Relaxed crystal structures

In4SnBi4 (I4/m), relaxed in r2SCAN+rVV10:
{"group": "I4/m", "cell": {"a": 10.887, "c": 4.357}, "sites": [["In", "8h", 0.3313, 0.3488, 0], ["Sn", "2a", 0, 0, 0], ["Bi", "8h", 0.0408, 0.3237, 0]]}

Li4Ag4Sn (I4/mmm), relaxed in r2SCAN+rVV10:
{"group": "I4/mmm", "cell": {"a": 8.362, "c": 4.302}, "sites": [["Li", "8h", 0.3342, 0.3342, 0], ["Ag", "8i", 0.3358, 0, 0], ["Sn", "2a", 0, 0, 0]]}

Pd4Pt4Sn (I4/mmm), relaxed in r2SCAN+rVV10:
{"group": "I4/mmm", "cell": {"a": 8.365, "c": 3.929}, "sites": [["Pd", "8h", 0.3338, 0.3338, 0], ["Pt", "8i", 0.3344, 0, 0], ["Sn", "2a", 0, 0, 0]]}

Ag4Au4Sn (I4/mmm), relaxed in r2SCAN+rVV10:
{"group": "I4/mmm", "cell": {"a": 8.924, "c": 3.998}, "sites": [["Ag", "8i", 0.3377, 0, 0], ["Au", "8h", 0.3306, 0.3306, 0], ["Sn", "2a", 0, 0, 0]]}

Tl4Pb4Sn (I4/mmm), relaxed in r2SCAN+rVV10:
{"group": "I4/mmm", "cell": {"a": 10.428, "c": 4.917}, "sites": [["Tl", "8i", 0.3305, 0, 0], ["Pb", "8h", 0.3379, 0.3379, 0], ["Sn", "2a", 0, 0, 0]]}

Li4In4Sn (I4/mmm), relaxed in r2SCAN+rVV10:
{"group": "I4/mmm", "cell": {"a": 9.29, "c": 4.351}, "sites": [["Li", "8h", 0.3364, 0.3364, 0], ["In", "8i", 0.3292, 0, 0], ["Sn", "2a", 0, 0, 0]]}

Ba4SnAs4 (P42/nmc), relaxed in r2SCAN+rVV10:
{"group": "P4_2/nmc", "origin": 2, "cell": {"a": 9.484, "c": 7.001}, "sites": [["Ba", "8g", 0.25, 0.0196, 0.571], ["Sn", "2a", 0.75, 0.25, 0.75], ["As", "8g", 0.25, 0.5197, 0.041]]}

PdPt (P4/mmm), relaxed in r2SCAN+rVV10:
{"group": "P4/mmm", "cell": {"a": 2.759, "c": 3.91}, "sites": [["Pd", "1a", 0, 0, 0], ["Pt", "1d", 0.5, 0.5, 0.5]]}

Pd4Pt5 (I4/mmm), relaxed in r2SCAN+rVV10:
{"group": "I4/mmm", "cell": {"a": 8.275, "c": 3.92}, "sites": [["Pd", "8h", 0.3337, 0.3337, 0], ["Pt", "8i", 0.3331, 0, 0], ["Pt", "2a", 0, 0, 0]]}
